Relaxed structures: Mg(OH)2 on HfSe2

In the stack, the two sheets are strained by up to about 3% to share a cell.

The stack (H8Hf3Mg4O8Se6), relaxed in r2SCAN+rVV10:
29
Lattice="6.37 0 0 -3.185 5.5166 0 0 0 23.6424" pbc="T T F"
Se 5.309 1.836 6.969
Se 2.125 3.675 6.968
Se -1.061 5.514 6.968
Hf 3.185 1.836 8.559
Hf 0.002 3.676 8.557
Hf 3.185 5.514 8.559
Se -2.119 3.674 10.148
Se 1.059 1.838 10.152
Se 1.061 5.512 10.154
H 1.904 1.087 12.664
H 5.089 1.088 12.662
H 0.31 3.845 12.66
H 3.494 3.846 12.668
O 1.903 1.089 13.626
O 5.088 1.094 13.624
O 0.308 3.849 13.622
O 3.491 3.851 13.629
Mg 0.31 0.177 14.647
Mg 3.495 0.177 14.647
Mg -1.283 2.935 14.647
Mg 1.902 2.935 14.647
O 0.309 2.01 15.67
O 3.494 2.01 15.671
O -1.283 4.768 15.671
O 1.901 4.769 15.67
H 0.311 2.007 16.631
H 3.496 2.007 16.632
H -1.282 4.765 16.631
H 1.903 4.765 16.631
